Relaxed structures from a DFT study of C2H2 adsorbed on Mo(111)

They can include metastable forms and reference structures, such as a clean host or a free molecule. Learned potentials proposed many of the starting structures, and made any amorphous part.

A slab (C2H2Mo84), relaxed in rev-vdW-DF2 with the first 42 atoms held:
88
Lattice="11.7814 0 0 -5.8907 10.203 0 0 0 25" pbc="T T F"
Mo 9.257 0.486 6
Mo 1.683 1.943 6
Mo 5.891 3.401 6
Mo -1.683 4.859 6
Mo 2.525 6.316 6
Mo 6.732 7.774 6
Mo -0.841 9.231 6
Mo 6.732 0.972 6.909
Mo -0.841 2.429 6.909
Mo 3.366 3.887 6.909
Mo 7.574 5.344 6.909
Mo 0 6.802 6.909
Mo 4.208 8.26 6.909
Mo -3.366 9.717 6.909
Mo 0 0 7.818
Mo 4.208 1.458 7.818
Mo 8.415 2.915 7.818
Mo 0.842 4.373 7.818
Mo 5.049 5.83 7.818
Mo -2.525 7.288 7.818
Mo 1.683 8.745 7.818
Mo 9.257 0.486 8.727
Mo 1.683 1.943 8.727
Mo 5.891 3.401 8.727
Mo -1.683 4.859 8.727
Mo 2.525 6.316 8.727
Mo 6.732 7.774 8.727
Mo -0.841 9.231 8.727
Mo 6.732 0.972 9.636
Mo -0.841 2.429 9.636
Mo 3.366 3.887 9.636
Mo 7.574 5.344 9.636
Mo 0 6.802 9.636
Mo 4.208 8.26 9.636
Mo -3.366 9.717 9.636
Mo 0 0 10.545
Mo 4.208 1.458 10.545
Mo 8.415 2.915 10.545
Mo 0.842 4.373 10.545
Mo 5.049 5.83 10.545
Mo -2.525 7.288 10.545
Mo 1.683 8.745 10.545
Mo 9.257 0.491 11.463
Mo 1.682 1.945 11.468
Mo 5.889 3.402 11.466
Mo -1.681 4.86 11.466
Mo 2.518 6.311 11.459
Mo 6.739 7.768 11.465
Mo -0.841 9.226 11.468
Mo 6.726 0.965 12.391
Mo -0.842 2.43 12.402
Mo 3.373 3.88 12.396
Mo 7.576 5.338 12.407
Mo -0.007 6.793 12.409
Mo 4.205 8.253 12.389
Mo -3.367 9.709 12.401
Mo 4.199 1.454 13.293
Mo 8.411 2.924 13.299
Mo 0.831 4.374 13.305
Mo 5.036 5.831 13.288
Mo -2.52 7.272 13.306
Mo 1.681 8.749 13.284
Mo 5.891 10.194 13.282
Mo 9.235 0.481 14.277
Mo 1.698 1.954 14.287
Mo 5.895 3.384 14.281
Mo -1.67 4.807 14.322
Mo 2.519 6.295 14.266
Mo 6.722 7.788 14.271
Mo -0.859 9.251 14.28
Mo 6.728 0.965 15.026
Mo -0.815 2.335 15.02
Mo 3.369 3.872 15.03
Mo 4.195 8.254 15.009
Mo -3.376 9.718 15.034
Mo 7.467 5.373 15.056
Mo 0.054 6.886 15.055
Mo 4.205 1.451 15.754
Mo 8.444 2.88 15.766
Mo 0.824 4.324 15.772
Mo 5.004 5.85 15.761
Mo -2.517 7.239 15.772
Mo 1.697 8.772 15.762
Mo 5.883 10.179 15.754
C -2.542 5.045 16.378
C -1.143 5.537 16.375
H 9.041 4.385 17.281
H -0.572 5.147 17.277

A slab (C2H2Mo84), relaxed in rev-vdW-DF2 with the first 42 atoms held:
88
Lattice="11.7814 0 0 -5.8907 10.203 0 0 0 25" pbc="T T F"
Mo 9.257 0.486 6
Mo 1.683 1.943 6
Mo 5.891 3.401 6
Mo -1.683 4.859 6
Mo 2.525 6.316 6
Mo 6.732 7.774 6
Mo -0.841 9.231 6
Mo 6.732 0.972 6.909
Mo -0.841 2.429 6.909
Mo 3.366 3.887 6.909
Mo 7.574 5.344 6.909
Mo 0 6.802 6.909
Mo 4.208 8.26 6.909
Mo -3.366 9.717 6.909
Mo 0 0 7.818
Mo 4.208 1.458 7.818
Mo 8.415 2.915 7.818
Mo 0.842 4.373 7.818
Mo 5.049 5.83 7.818
Mo -2.525 7.288 7.818
Mo 1.683 8.745 7.818
Mo 9.257 0.486 8.727
Mo 1.683 1.943 8.727
Mo 5.891 3.401 8.727
Mo -1.683 4.859 8.727
Mo 2.525 6.316 8.727
Mo 6.732 7.774 8.727
Mo -0.841 9.231 8.727
Mo 6.732 0.972 9.636
Mo -0.841 2.429 9.636
Mo 3.366 3.887 9.636
Mo 7.574 5.344 9.636
Mo 0 6.802 9.636
Mo 4.208 8.26 9.636
Mo -3.366 9.717 9.636
Mo 0 0 10.545
Mo 4.208 1.458 10.545
Mo 8.415 2.915 10.545
Mo 0.842 4.373 10.545
Mo 5.049 5.83 10.545
Mo -2.525 7.288 10.545
Mo 1.683 8.745 10.545
Mo -0.844 9.232 11.424
Mo 9.255 0.482 11.465
Mo 1.683 1.94 11.465
Mo 5.896 3.404 11.467
Mo -1.682 4.865 11.467
Mo 2.523 6.318 11.473
Mo 6.733 7.771 11.468
Mo 6.733 0.962 12.395
Mo -0.843 2.424 12.397
Mo 3.361 3.89 12.401
Mo 7.575 5.34 12.415
Mo 0.002 6.798 12.38
Mo 4.206 8.257 12.412
Mo -3.367 9.704 12.393
Mo 4.204 1.462 13.273
Mo 8.403 2.915 13.301
Mo 0.839 4.372 13.296
Mo 5.052 5.83 13.307
Mo -2.51 7.291 13.307
Mo 1.661 8.732 13.307
Mo 5.887 10.191 13.3
Mo -0.854 9.255 14.194
Mo 9.259 0.477 14.276
Mo 1.686 1.94 14.282
Mo 5.869 3.396 14.284
Mo -1.711 4.862 14.28
Mo 2.535 6.339 14.291
Mo 6.724 7.757 14.281
Mo 6.772 0.998 15.039
Mo -0.85 2.424 15.016
Mo 3.362 3.886 15.028
Mo 7.575 5.355 15.05
Mo 4.19 8.261 15.049
Mo -3.429 9.706 15.036
Mo 0.025 6.706 15.083
Mo 4.209 1.39 15.728
Mo 8.428 2.917 15.759
Mo 0.852 4.308 15.767
Mo 5.055 5.818 15.757
Mo -2.393 7.387 15.785
Mo 1.509 8.746 15.785
Mo 5.856 10.192 15.762
C -0.881 9.351 16.353
C -0.436 8.05 16.826
H -1.137 10.096 17.18
H -0.361 7.844 17.908
